Relaxed point defects in NbNO (I41md)

Each is one defect in a periodic cell, named by the atoms that it adds and removes. Nearby atoms may have rearranged, and its site needn't be the most stable one. Unless it was free, the lattice is the bulk crystal's, which may come from another functional.

O in place of one Nb atom (N18Nb17O19, charge -3, atomic moments summing to 1.6 μB), loosely relaxed in r2SCAN+rVV10:
54
Lattice="-5.8719 -5.8719 -5.1192 -5.8719 5.8719 -5.1192 5.8719 -5.8719 -5.1192" pbc="T T T"
N -5.456 -5.871 -12.948
Nb -5.781 -4.016 -12.921
O -7.753 -3.966 -12.545
O -3.883 -3.652 -12.428
N -1.921 -7.808 -10.758
N -1.922 -3.924 -10.758
N -5.839 -3.854 -10.748
Nb 0.042 -7.891 -10.176
Nb -7.731 -3.871 -10.222
Nb -3.945 -3.923 -10.16
Nb 0.039 -3.859 -10.172
Nb -8.017 -0.007 -10.203
Nb -4.171 -0.006 -10.161
O -3.835 -5.875 -10.02
O -7.89 -1.943 -9.951
O 0.092 -5.874 -9.95
O -3.745 -1.921 -9.917
O 0.123 -9.764 -9.826
O 0.146 -1.987 -9.821
O -1.29 -0.013 -9.837
N -7.793 -3.903 -8.264
N 0.028 -7.771 -8.23
N 0.014 -3.98 -8.226
N -3.945 -3.918 -8.201
N -7.946 -0.002 -8.165
N -4.092 -0.004 -8.182
Nb 0.101 -1.846 -7.8
Nb -0.086 -5.872 -7.685
Nb -3.855 -1.951 -7.608
Nb -7.816 -1.936 -7.575
Nb -7.82 1.937 -7.576
Nb -3.863 1.949 -7.606
Nb -4.08 -5.871 -7.503
O -2.009 -5.888 -7.38
O -5.858 -2.036 -7.41
O -1.877 -1.919 -7.428
O -5.859 2.012 -7.409
O 1.991 -2.242 -7.307
O 1.954 -5.876 -7.248
N 3.874 -5.876 -5.694
N -3.851 -1.943 -5.688
N -3.853 1.94 -5.687
N -3.976 -5.86 -5.641
N -0.096 -5.872 -5.627
N 0.036 -2.015 -5.628
Nb -1.856 -2.015 -5.104
Nb 1.928 -1.964 -5.04
O 2.134 -3.957 -4.795
O -2.008 -3.937 -4.833
O -2.025 -0.003 -4.814
N -1.92 -1.976 -3.146
N 1.922 -1.96 -3.08
Nb -2.02 -0.001 -2.728
O -0.128 -0.007 -2.424

O in place of one Nb atom (N18Nb17O19, charge -5), loosely relaxed in r2SCAN+rVV10:
54
Lattice="-5.8719 -5.8719 -5.1192 -5.8719 5.8719 -5.1192 5.8719 -5.8719 -5.1192" pbc="T T T"
Nb -5.836 -4.016 -12.9
O -3.916 -3.866 -12.465
O -7.8 -3.86 -12.426
N -1.97 -7.943 -10.756
N -1.97 -3.791 -10.757
N -5.838 -3.933 -10.729
Nb -7.757 -3.914 -10.161
Nb -0.043 -7.907 -10.123
Nb -3.965 -3.937 -10.108
Nb -0.047 -3.851 -10.119
O -3.656 -5.875 -9.974
O 0.039 -5.875 -9.973
Nb -4.042 -0.003 -10.011
O -7.799 -1.939 -9.906
O 0.221 -9.765 -9.786
O -3.94 -1.987 -9.79
O 0.254 -1.995 -9.778
N -0.196 -7.806 -8.189
N -7.778 -3.896 -8.195
N -0.219 -3.944 -8.189
N -7.814 -0.004 -8.174
N -3.899 -7.823 -8.133
O -5.763 -5.856 -8.142
N -3.874 -3.924 -8.136
N -3.951 -0.003 -8.067
N -0.213 -0.001 -7.959
Nb 0.035 -1.851 -7.787
Nb 0.095 -5.872 -7.706
O 1.958 -5.867 -7.734
Nb -7.823 -1.938 -7.591
Nb -7.818 1.935 -7.594
Nb -3.974 -5.873 -7.458
Nb -3.873 -2.001 -7.515
Nb -3.872 1.997 -7.512
O -1.963 -5.888 -7.304
O -5.866 -2 -7.322
O -1.927 -2.009 -7.304
O 1.954 -2.016 -7.341
O -5.866 1.978 -7.324
N 3.574 -5.881 -5.754
O 4.911 -5.908 -5.806
N 0.052 -5.863 -5.705
N -3.919 -5.866 -5.586
N -3.883 -1.976 -5.581
N 0.033 -1.951 -5.608
N -3.882 1.963 -5.58
Nb -2.034 -5.876 -5.159
Nb -1.882 -1.967 -5.049
Nb 1.904 -1.945 -4.988
O -1.929 -3.938 -4.78
O -2.012 -0.004 -4.815
O 1.95 -3.889 -4.669
N -1.901 -1.979 -3.076
Nb -1.787 -0.007 -2.539

O in place of one Nb atom (N18Nb17O19, charge +2, atomic moments summing to 0.8 μB), loosely relaxed in r2SCAN+rVV10:
54
Lattice="-5.8719 -5.8719 -5.1192 -5.8719 5.8719 -5.1192 5.8719 -5.8719 -5.1192" pbc="T T T"
N -5.587 -6.113 -14.04
Nb -5.849 -3.594 -12.797
O -4.026 -4.212 -12.696
O -3.946 -7.581 -12.521
N -2.026 -7.754 -10.772
N -2.091 -3.941 -10.804
N -5.844 -3.765 -10.779
Nb -0.092 -3.856 -10.275
Nb -0.058 -7.806 -10.246
Nb -7.823 -3.855 -10.217
Nb -3.997 -3.937 -10.099
Nb -7.82 -0.021 -10.066
O -4.018 -5.903 -9.879
O -0.147 -5.813 -9.867
Nb -4.176 -0.001 -9.895
O -11.058 0.227 -9.903
O -7.567 -1.98 -9.825
O -3.833 -1.929 -9.791
O -0.429 -9.562 -9.652
O -0.512 -2.062 -9.7
N 0.372 -3.963 -8.205
N 0.313 -7.66 -8.139
N -3.903 -3.93 -8.147
N -7.751 0.001 -8.148
N -4.115 0.009 -7.974
Nb 0.06 -2.17 -7.694
Nb -3.897 -5.947 -7.6
Nb -0.018 -5.799 -7.586
Nb -7.845 -1.987 -7.6
Nb -7.922 1.955 -7.613
Nb -3.869 -2.004 -7.542
Nb -3.903 1.997 -7.527
O -1.91 -5.805 -7.447
O -5.887 -2.01 -7.265
O -1.908 -1.767 -7.32
O -1.932 1.844 -7.313
O -5.924 1.98 -7.264
O 2.198 -5.887 -7.212
O -5.793 -5.69 -7.193
N 3.155 -5.925 -6.24
N -3.746 -6.293 -5.678
N 0.013 -2.248 -5.673
N -0.039 -5.803 -5.62
N -3.911 -2.04 -5.582
N -3.925 2.15 -5.58
Nb -1.935 -2.02 -5.11
Nb 1.904 -1.992 -5.074
O -1.736 0.002 -4.876
O -2.048 -3.946 -4.832
O 2.151 -3.956 -4.69
N -1.924 -1.961 -3.117
N 1.853 -1.977 -3.088
N -2.055 1.94 -3.101
Nb -1.588 0.001 -2.816

O in place of one Nb atom (N18Nb17O19, charge -2, atomic moments summing to 0.8 μB), loosely relaxed in r2SCAN+rVV10:
54
Lattice="-5.8719 -5.8719 -5.1192 -5.8719 5.8719 -5.1192 5.8719 -5.8719 -5.1192" pbc="T T T"
N -5.537 -5.87 -12.948
Nb -5.796 -4.004 -12.865
O -7.77 -3.926 -12.467
O -3.88 -3.697 -12.421
N -1.913 -7.76 -10.766
N -1.913 -3.974 -10.767
N -5.831 -3.827 -10.705
Nb -3.908 -3.919 -10.153
Nb -7.727 -3.829 -10.239
Nb -8.049 -0.006 -10.241
Nb 0.037 -7.885 -10.149
Nb 0.036 -3.862 -10.146
Nb -4.172 -0.01 -10.148
O -0.96 -0.008 -10.108
O -3.843 -5.877 -10.007
O -7.913 -1.93 -9.962
O 0.013 -5.873 -9.903
O -3.65 -1.899 -9.934
O -0.08 -9.758 -9.763
O -0.064 -1.988 -9.761
N -7.818 -3.898 -8.256
N 0.133 -7.769 -8.194
N 0.122 -3.982 -8.191
N -3.93 -3.909 -8.203
N -7.94 -0.003 -8.194
N -4.084 -0.005 -8.168
Nb -0.08 -5.873 -7.673
Nb 0.085 -1.859 -7.744
Nb -3.882 -1.955 -7.596
Nb -7.819 -1.915 -7.585
Nb -7.824 1.916 -7.588
Nb -3.891 1.949 -7.593
Nb -4.107 -5.874 -7.541
O -2.006 -5.883 -7.383
O -5.863 -2.052 -7.422
O -1.894 -1.954 -7.351
O -5.865 2.031 -7.428
O 1.995 -2.193 -7.301
O 2.008 -5.873 -7.192
N -4.007 -5.864 -5.674
N 3.986 -5.879 -5.679
N -3.889 -1.973 -5.668
N -3.892 1.969 -5.667
N -0.091 -5.877 -5.608
N 0.044 -2.042 -5.588
Nb -1.855 -2.054 -5.118
Nb 1.965 -1.981 -5.034
O -2.06 -0.002 -4.878
O 2.227 -3.984 -4.814
O -2.029 -3.949 -4.845
N -1.947 -1.98 -3.138
N 1.938 -1.972 -3.083
Nb -2.05 0.001 -2.87
O -0.147 -0.004 -2.527

O in place of one Nb atom (N18Nb17O19, charge -4, atomic moments summing to 0.8 μB), loosely relaxed in r2SCAN+rVV10:
54
Lattice="-5.8719 -5.8719 -5.1192 -5.8719 5.8719 -5.1192 5.8719 -5.8719 -5.1192" pbc="T T T"
N -5.694 -5.876 -12.863
Nb -5.798 -4.008 -12.938
O -7.776 -3.919 -12.515
O -3.899 -3.666 -12.478
N -1.945 -7.795 -10.776
N -1.946 -3.93 -10.778
N -5.826 -3.775 -10.756
Nb -0.024 -7.858 -10.155
Nb -7.746 -3.878 -10.243
Nb -0.025 -3.879 -10.155
Nb -7.939 -0.01 -10.242
O -3.835 -5.874 -10.055
Nb -3.963 -3.915 -10.142
Nb -3.997 -0.005 -10.147
O 0.203 -5.869 -10.046
O -7.853 -1.934 -9.929
O -3.693 -1.929 -9.881
O 0.221 -9.74 -9.799
O 0.249 -2.01 -9.789
O -1.555 -0.011 -9.766
N -7.819 -3.912 -8.286
N -0.194 -7.747 -8.238
N -0.216 -4.004 -8.238
N -3.95 -3.932 -8.194
N -7.881 -0.005 -8.16
N -4.129 -0.003 -8.104
Nb 0.079 -1.87 -7.802
Nb 0.041 -5.87 -7.665
Nb -7.824 -1.94 -7.608
Nb -3.884 -1.929 -7.577
Nb -7.824 1.941 -7.612
Nb -3.883 1.932 -7.576
Nb -3.959 -5.865 -7.483
O 1.972 -5.88 -7.398
O 1.976 -2.241 -7.354
O -5.881 -2.114 -7.396
O -1.906 -1.968 -7.394
O -5.879 2.093 -7.397
O -1.971 -5.899 -7.312
N 3.783 -5.87 -5.779
N 0.007 -5.862 -5.659
N -3.865 -1.946 -5.661
N -3.863 1.943 -5.663
N -3.924 -5.844 -5.62
N 0.048 -2.09 -5.635
Nb -1.879 -2.015 -5.121
Nb 1.913 -1.972 -5.015
O -1.893 -0.004 -4.885
O -1.963 -3.947 -4.808
O 2.192 -3.946 -4.758
N -1.96 -1.971 -3.168
N 1.921 -1.946 -3.072
Nb -1.883 0 -2.712
O -0.051 -0.022 -2.448

N in place of one Nb atom (N19Nb17O18, charge -2), loosely relaxed in r2SCAN+rVV10:
54
Lattice="-5.8719 -5.8719 -5.1192 -5.8719 5.8719 -5.1192 5.8719 -5.8719 -5.1192" pbc="T T T"
N -5.818 -5.884 -13.399
Nb -5.887 -3.614 -12.781
O -3.979 -7.716 -12.533
O -3.974 -4.018 -12.523
N -1.99 -7.818 -10.796
N -1.987 -3.939 -10.804
N -5.872 -3.71 -10.751
Nb -7.816 -3.925 -10.169
Nb -3.943 -3.924 -10.175
Nb -7.899 0.004 -10.218
Nb -3.829 -0.006 -10.213
O -3.958 -5.859 -10.021
O 0.07 -5.876 -9.941
O -3.786 -1.951 -9.92
O -7.871 -1.942 -9.921
O 0.025 -9.625 -9.747
O -0.057 -2.161 -9.722
N 0.059 -0.07 -9.414
N -3.85 -7.832 -8.187
N -0.083 -7.726 -8.203
N -0.019 -4.056 -8.179
N -3.884 -3.897 -8.207
N -7.837 -0.002 -8.203
N -3.959 -0.004 -8.205
Nb -0.001 -2.284 -7.616
Nb -7.868 -1.916 -7.631
Nb -3.862 -1.92 -7.627
Nb -7.87 1.964 -7.644
Nb -3.878 1.965 -7.648
Nb 0.017 -5.878 -7.488
Nb -3.982 -5.813 -7.488
O -1.961 -5.985 -7.369
O 1.968 -6.043 -7.384
O -1.892 -1.801 -7.403
O -1.905 1.776 -7.402
O -5.872 1.933 -7.352
O -5.872 -1.955 -7.349
N -3.874 -1.977 -5.678
N -3.881 2.011 -5.687
N 0.017 -5.809 -5.58
N -3.885 -5.716 -5.64
N 3.9 -5.695 -5.641
N 0.001 -2.119 -5.613
Nb -5.88 -1.969 -5.176
Nb -5.878 1.935 -5.193
Nb -1.942 -1.94 -5
Nb 1.932 -1.946 -5.009
O -1.896 0.015 -4.903
O -1.943 -3.908 -4.776
O 1.995 -3.906 -4.777
N -2.013 -1.962 -3.065
N -2.019 1.973 -3.089
O 0.004 -0.154 -2.626
Nb -1.88 0.062 -2.361

N in place of one Nb atom (N19Nb17O18, charge -1, atomic moments summing to 0.8 μB), loosely relaxed in r2SCAN+rVV10:
54
Lattice="-5.8719 -5.8719 -5.1192 -5.8719 5.8719 -5.1192 5.8719 -5.8719 -5.1192" pbc="T T T"
N -5.711 -5.912 -14.623
N -5.734 -5.879 -13.5
Nb -5.903 -3.625 -12.792
O -3.962 -7.664 -12.541
O -3.979 -4.03 -12.531
N -1.993 -7.881 -10.787
N -1.996 -3.925 -10.792
N -5.882 -3.723 -10.768
Nb -7.802 -3.937 -10.179
Nb -3.955 -3.907 -10.194
Nb -3.849 -0.002 -10.204
Nb -7.795 -0.004 -10.094
O -3.975 -5.864 -9.95
O -0.026 -5.868 -9.878
O -7.884 -1.966 -9.889
O -3.835 -1.952 -9.935
O 0.082 -9.601 -9.764
O -0.088 -2.153 -9.752
N -3.791 -7.852 -8.216
N -0.14 -7.723 -8.195
N 0.08 -4.03 -8.174
N -3.929 -3.885 -8.229
N -7.801 0.002 -8.162
N -3.954 -0.003 -8.215
Nb -4.019 -5.84 -7.633
Nb 0.009 -2.251 -7.631
Nb -7.862 -1.984 -7.61
Nb -3.859 -1.923 -7.633
Nb -7.879 2.001 -7.617
Nb -3.875 1.951 -7.648
Nb -0.032 -5.869 -7.503
O 1.933 -6.042 -7.364
O -5.874 -1.917 -7.35
O -1.892 -1.801 -7.434
O -1.899 1.71 -7.423
O -1.999 -5.868 -7.292
O -5.87 1.937 -7.35
N -3.833 -5.798 -5.708
N -3.869 -1.917 -5.681
N -3.873 1.981 -5.688
N -0.007 -5.856 -5.57
N 3.902 -5.712 -5.603
N -0.002 -2.086 -5.634
Nb -5.862 -1.946 -5.19
Nb -5.861 1.95 -5.2
Nb 1.94 -1.958 -5.038
Nb -1.928 -1.936 -5.014
O -1.884 0.012 -4.856
O -1.978 -3.899 -4.771
O 1.905 -3.913 -4.803
N -2.002 -1.947 -3.06
N -2.003 1.951 -3.073
O 0.002 -0.181 -2.498
Nb -1.941 0.048 -2.326

N in place of one Nb atom (N19Nb17O18, charge +1, atomic moments summing to 0.7 μB), loosely relaxed in r2SCAN+rVV10:
54
Lattice="-5.8719 -5.8719 -5.1192 -5.8719 5.8719 -5.1192 5.8719 -5.8719 -5.1192" pbc="T T T"
N -5.366 -5.869 -13.628
Nb -5.969 -3.727 -12.903
O -3.989 -3.839 -12.533
N -2.04 -7.769 -10.808
N -2.039 -3.96 -10.807
N -5.907 -3.944 -10.819
Nb -7.801 -3.929 -10.182
Nb -4.001 -3.881 -10.232
Nb -7.597 0 -10.141
Nb -3.84 -0.004 -10.048
O -3.978 -1.974 -9.913
O -7.927 -1.937 -9.945
O -0.194 -9.666 -9.81
O -3.929 -5.872 -9.81
O 0.07 -5.87 -9.837
O -0.184 -2.074 -9.81
N -10.6 0.003 -9.504
N -3.893 -7.836 -8.211
N -0.193 -7.75 -8.175
N -0.206 -3.99 -8.176
N -7.695 -3.908 -8.225
N -3.886 -3.908 -8.212
N -7.835 0.002 -8.183
N -3.923 0 -8.143
Nb -3.895 -5.872 -7.762
Nb -0.099 -2.141 -7.785
Nb 0.125 -5.869 -7.606
Nb -7.909 -1.962 -7.64
Nb -3.935 -2.003 -7.576
Nb -7.907 1.972 -7.641
Nb -3.932 2.003 -7.574
O -5.773 -5.869 -7.363
O 2.014 -5.865 -7.4
O 1.881 -2.04 -7.415
O -1.96 -1.706 -7.399
O -1.959 1.71 -7.4
O -5.901 -1.857 -7.34
O -5.901 1.848 -7.338
O -2.052 -5.874 -7.109
N 3.85 -5.878 -5.681
N -0.035 -1.926 -5.698
N 0.088 -5.867 -5.612
N -3.933 -2.094 -5.643
N -3.933 2.094 -5.642
N -4.059 -5.867 -5.348
Nb -5.933 -1.966 -5.174
Nb -5.933 1.968 -5.174
Nb 1.871 -1.997 -5.113
Nb -1.928 -1.941 -5.065
O -2.052 -3.931 -4.824
O 1.904 -3.9 -4.795
O -2.161 0.002 -4.786
N -1.824 -1.958 -3.106
Nb -1.775 0.003 -2.499

Nb in place of one O atom (N18Nb19O17, charge +1), loosely relaxed in r2SCAN+rVV10:
54
Lattice="-5.8719 -5.8719 -5.1192 -5.8719 5.8719 -5.1192 5.8719 -5.8719 -5.1192" pbc="T T T"
Nb -5.878 -3.934 -12.739
O -7.831 -3.873 -12.489
O -3.929 -3.936 -12.491
N -5.871 -3.945 -10.776
N -1.959 -3.914 -10.8
N -1.967 -7.835 -10.706
Nb 0.027 -11.656 -10.173
Nb -3.881 -7.82 -10.162
Nb 0.018 -3.963 -10.174
Nb -7.824 -3.885 -10.216
Nb -3.912 -3.896 -10.227
Nb 0.03 -7.803 -10.118
O 0.042 -1.936 -10.107
O -3.833 -1.954 -9.99
O -7.908 -1.944 -10.014
O -0.121 -9.741 -9.86
O -3.855 -5.864 -9.868
O -0.135 -5.884 -9.876
N -7.902 -0.072 -8.253
N -3.852 -0.075 -8.257
N -4.157 -3.862 -8.231
N 0.012 -3.885 -8.201
N -7.618 -3.85 -8.224
N 0.008 -0.067 -8.177
N 0.069 -7.824 -8.148
Nb -3.868 1.812 -7.653
Nb -0.008 -5.865 -7.57
Nb -3.929 -5.73 -7.641
Nb -3.923 -1.96 -7.588
Nb -7.814 -1.948 -7.564
Nb -7.887 1.828 -7.649
Nb 0.002 -1.966 -7.526
O -1.995 -5.926 -7.384
O 1.98 -5.872 -7.393
O -5.873 1.738 -7.413
O -1.97 -2.054 -7.268
O 1.974 -2.046 -7.256
O -5.862 -1.827 -7.272
N 3.954 -5.688 -5.696
N -3.928 -5.578 -5.675
N -3.904 1.87 -5.663
N 0.007 -5.853 -5.635
N -3.896 -1.961 -5.582
N 0.008 -1.913 -5.587
Nb -1.996 -5.865 -5.116
Nb 2.012 -5.884 -5.136
Nb -1.961 -1.948 -5.028
O -1.935 0.009 -4.757
O -1.85 -3.901 -4.723
O 1.937 -3.908 -4.724
N -1.824 -1.948 -2.983
N 1.759 -1.944 -2.976
Nb -1.957 0.14 -2.531
Nb -0.029 -1.899 -1.979

Nb in place of one O atom (N18Nb19O17, charge +3), loosely relaxed in r2SCAN+rVV10:
54
Lattice="-5.8719 -5.8719 -5.1192 -5.8719 5.8719 -5.1192 5.8719 -5.8719 -5.1192" pbc="T T T"
Nb -5.805 -3.862 -12.716
O -3.877 -3.65 -12.482
N -1.952 -4.159 -10.785
N -1.982 -7.862 -10.737
N -5.871 -3.881 -10.75
Nb -0.041 -7.82 -10.165
Nb -7.838 -3.9 -10.223
Nb -3.921 -3.876 -10.208
Nb -7.75 -0.01 -10.244
Nb -3.853 -0.037 -10.176
Nb -0.035 -3.987 -10.131
Nb -0.173 0.129 -10.064
O -3.662 -1.957 -10.01
O -0.269 -1.951 -9.986
O -8.011 -1.937 -9.951
O -3.966 -5.873 -9.924
O 0.262 -9.732 -9.81
O 0.236 -5.906 -9.84
N -0.256 -7.803 -8.178
N -7.53 -3.883 -8.247
N -4.125 -3.854 -8.241
N 0.027 -3.925 -8.179
N -3.868 -0.07 -8.222
N -7.816 -0.049 -8.243
N -0.025 0.002 -8.089
Nb -3.765 -5.756 -7.791
Nb -3.805 1.851 -7.675
Nb 0.087 -5.904 -7.613
Nb -7.822 -1.977 -7.62
Nb -0.028 -1.954 -7.579
Nb -7.832 1.821 -7.629
Nb -3.921 -1.972 -7.523
O -5.86 1.9 -7.457
O 2.006 -6.111 -7.365
O -1.929 -5.725 -7.265
O -1.971 -2.075 -7.263
O 1.961 -2.049 -7.312
O -5.882 -1.84 -7.266
O -1.934 1.917 -7.331
N -4.359 -6.08 -5.979
N 3.882 -5.444 -5.689
N -3.977 2.11 -5.716
N 0.01 -5.883 -5.596
N -3.898 -1.965 -5.582
N -0.03 -1.929 -5.629
Nb 1.951 -1.989 -5.096
Nb -1.95 -1.954 -5.011
O -2.179 0.019 -4.763
O -2.168 -3.94 -4.746
O 1.831 -3.907 -4.734
N 1.912 -1.954 -3.059
N -1.52 -1.914 -2.98
Nb -1.944 0.112 -2.532
Nb 0.237 -1.83 -1.844

Nb in place of one O atom (N18Nb19O17, charge +5), loosely relaxed in r2SCAN+rVV10:
54
Lattice="-5.8719 -5.8719 -5.1192 -5.8719 5.8719 -5.1192 5.8719 -5.8719 -5.1192" pbc="T T T"
Nb -6.032 -5.708 -15.067
Nb -5.925 -3.802 -12.654
O -3.929 -3.927 -12.518
O -7.88 -3.537 -12.441
N -1.907 -3.821 -10.822
N -1.95 -7.719 -10.724
N -5.883 -3.805 -10.707
Nb -3.747 -0.039 -10.251
Nb 0.053 -7.772 -10.175
Nb -3.907 -3.899 -10.216
Nb -7.847 -3.802 -10.194
Nb 0.039 -3.962 -10.11
Nb -7.57 -0.023 -10.106
O -3.823 -5.876 -9.963
O 0.053 -1.961 -9.889
O -8.19 -1.875 -9.908
O -3.715 -1.937 -9.94
O -0.267 -9.695 -9.797
O -0.27 -5.875 -9.787
N -3.952 -3.904 -8.268
N 0.244 -7.776 -8.179
N -7.64 -3.877 -8.237
N 0.028 -3.936 -8.15
N -3.877 -0.039 -8.24
N -7.535 -0.033 -8.144
N -0.064 0.029 -7.967
Nb -3.702 -5.813 -7.828
Nb -0.003 -5.867 -7.635
Nb -3.909 -1.96 -7.597
Nb 0.012 -1.944 -7.557
Nb -3.877 1.822 -7.625
Nb -7.915 1.851 -7.624
Nb -7.799 -1.933 -7.532
O -5.845 2.066 -7.399
O 1.957 -5.76 -7.289
O -1.955 -2.166 -7.285
O -5.832 -2.122 -7.284
O 1.98 -2.103 -7.276
O -1.932 -5.998 -7.127
N -4.677 -5.934 -6.217
N 4.177 -6.13 -5.969
N -3.929 1.748 -5.655
N 0.006 -2.008 -5.606
N -3.898 -1.804 -5.615
N 0.128 -5.878 -5.549
Nb -1.946 -2.033 -5.098
Nb 1.966 -2.024 -5.093
O -2.251 -4.009 -4.824
O -1.951 0.006 -4.839
O 2.313 -3.942 -4.74
N -1.692 -1.987 -3.093
N 1.55 -1.913 -3.081
Nb -2.129 0.113 -2.793
Nb -0.098 -1.723 -1.798

Nb in place of one O atom (N18Nb19O17, charge +7), loosely relaxed in r2SCAN+rVV10:
54
Lattice="-5.8719 -5.8719 -5.1192 -5.8719 5.8719 -5.1192 5.8719 -5.8719 -5.1192" pbc="T T T"
Nb -5.833 -4.033 -12.675
O -3.899 -3.715 -12.454
O -7.765 -3.713 -12.443
N -1.903 -7.868 -10.666
N -5.831 -4.143 -10.741
N -1.915 -3.945 -10.746
Nb -7.793 -3.838 -10.198
Nb -3.881 -3.788 -10.249
Nb 0.019 -7.923 -10.082
Nb 0.021 -4.046 -10.077
Nb -7.559 0.032 -10.128
Nb -3.876 0.016 -10.142
O -3.981 -1.905 -10.011
O -3.755 -5.872 -9.855
O -7.952 -1.889 -9.93
O 0.412 -9.857 -9.828
O 0.002 -5.932 -9.824
N -0.039 -3.872 -8.194
N -7.751 -3.835 -8.205
N -3.82 -3.803 -8.25
N -3.731 -0.071 -8.182
N -0.12 -0.108 -8.183
N -0.088 -7.849 -8.127
N -7.71 -0.037 -8.12
Nb -3.758 -5.673 -7.941
Nb -0.005 -5.924 -7.654
Nb -7.894 1.82 -7.574
Nb -7.759 -1.926 -7.526
Nb -3.901 -1.919 -7.503
Nb -3.744 1.775 -7.539
O 1.938 -5.888 -7.382
Nb 0.01 -1.953 -7.424
O -5.827 -2.11 -7.283
O -5.808 1.941 -7.336
O -1.946 -2.168 -7.158
O 1.994 -2.083 -7.227
N -5.621 -5.76 -7.138
O -2.065 -5.843 -7.034
N 0.071 -5.753 -5.618
N 3.877 -5.642 -5.645
N -3.858 1.792 -5.605
N -3.9 -1.784 -5.54
N 0.033 -1.85 -5.505
O -5.703 3.958 -5.285
Nb 2.022 -2.036 -5.101
Nb 5.644 -5.776 -5.038
Nb -2.003 -1.957 -5.047
O -2.162 -3.933 -4.686
O 1.936 -3.902 -4.653
O -1.97 0.013 -4.644
N 1.883 -1.966 -2.984
N -1.678 -1.941 -2.972
Nb -2.046 0.212 -2.592
Nb 0.115 -1.875 -2.181

Nb in place of one O atom (N18Nb19O17, charge +2, atomic moments summing to 0.9 μB), loosely relaxed in r2SCAN+rVV10:
54
Lattice="-5.8719 -5.8719 -5.1192 -5.8719 5.8719 -5.1192 5.8719 -5.8719 -5.1192" pbc="T T T"
Nb -5.845 -5.766 -15.252
Nb -5.877 -3.904 -12.707
O -7.834 -3.87 -12.474
O -3.926 -3.939 -12.472
N -5.869 -3.927 -10.757
N -1.93 -3.905 -10.803
N -1.962 -7.827 -10.716
Nb -3.877 -7.82 -10.18
Nb -7.839 -3.879 -10.213
Nb -3.901 -3.896 -10.223
O 0.04 -1.947 -10.176
Nb -7.875 0.007 -10.227
Nb -3.849 -0.011 -10.243
Nb 0.024 -7.823 -10.143
Nb 0.01 -4.017 -10.108
O -3.817 -1.954 -9.976
O -7.919 -1.942 -10.014
O -3.845 -5.864 -9.869
O -0.126 -5.903 -9.858
O -0.133 -9.744 -9.842
N -7.9 -0.064 -8.252
N -3.854 -0.066 -8.253
N 0.072 -7.828 -8.154
N -4.153 -3.864 -8.231
N 0.013 -3.891 -8.183
N -7.628 -3.846 -8.226
N 0.017 -0.062 -8.176
Nb -7.89 1.835 -7.66
Nb -3.867 1.818 -7.651
Nb -3.915 -5.728 -7.642
Nb -3.926 -1.959 -7.598
Nb -7.813 -1.943 -7.576
Nb -0.004 -5.895 -7.541
Nb 0.001 -1.96 -7.52
O -5.874 1.787 -7.454
O -1.993 -5.933 -7.378
O 1.981 -5.875 -7.388
O -1.971 -2.047 -7.275
O 1.974 -2.042 -7.263
O -5.862 -1.822 -7.276
N 3.981 -5.739 -5.713
N -3.943 -5.593 -5.677
N -3.93 1.869 -5.66
N 0.014 -5.865 -5.617
N -3.904 -1.964 -5.589
N 0.009 -1.911 -5.592
Nb -1.972 -1.947 -5.043
O -1.933 0.011 -4.76
O -1.863 -3.898 -4.733
O 1.971 -3.906 -4.73
N -1.828 -1.943 -2.997
N 1.736 -1.936 -2.99
Nb -1.971 0.145 -2.548
Nb -0.041 -1.898 -2.003

Nb in place of one O atom (N18Nb19O17, charge +4, atomic moments summing to 0.9 μB), loosely relaxed in r2SCAN+rVV10:
54
Lattice="-5.8719 -5.8719 -5.1192 -5.8719 5.8719 -5.1192 5.8719 -5.8719 -5.1192" pbc="T T T"
Nb -5.83 -3.946 -12.673
O -3.88 -3.942 -12.435
N -1.882 -3.884 -10.768
N -1.925 -7.909 -10.674
N -5.837 -3.886 -10.722
Nb -3.847 -7.886 -10.182
Nb -7.803 -3.863 -10.195
Nb -3.845 -3.803 -10.239
Nb -7.56 -0.004 -10.163
Nb -0.004 -7.897 -10.106
Nb 0.017 -4.007 -10.099
Nb -3.87 0.013 -10.098
Nb -0.228 0.096 -10.124
O -3.843 -1.911 -10.039
O -3.885 -5.857 -9.89
O -8.021 -1.897 -9.939
O 0.379 -9.819 -9.821
O 0.064 -5.916 -9.834
N -3.816 -3.805 -8.254
N -0.083 -3.874 -8.177
N -7.698 -3.841 -8.217
N -7.735 -0.058 -8.161
N -3.874 -0.069 -8.172
N -0.133 -7.834 -8.129
N -0.05 -0.071 -8.145
Nb -3.849 -5.739 -7.92
Nb 0.112 -5.887 -7.645
Nb -7.792 -1.953 -7.586
Nb -7.841 1.84 -7.64
Nb -3.812 1.844 -7.568
O 1.995 -5.858 -7.454
Nb -3.895 -1.947 -7.521
Nb 0.014 -1.945 -7.443
O -5.833 1.791 -7.429
O -1.908 1.898 -7.334
O -5.844 -1.987 -7.246
O -1.946 -1.985 -7.192
O 1.991 -2.013 -7.216
N -5.628 -5.669 -7.083
O -2.141 -5.819 -7.012
N 0.087 -5.857 -5.633
N 3.869 -5.67 -5.627
N -3.887 1.895 -5.615
N 0.021 -1.955 -5.511
N -3.888 -1.871 -5.537
O -5.672 3.992 -5.105
Nb -1.995 -1.948 -5.02
O -2.104 -3.954 -4.736
O 1.906 -3.904 -4.696
O -1.903 0.023 -4.692
N -1.757 -1.952 -2.965
N 1.921 -1.969 -2.963
Nb -1.859 0.142 -2.554
Nb 0.081 -1.947 -2.043
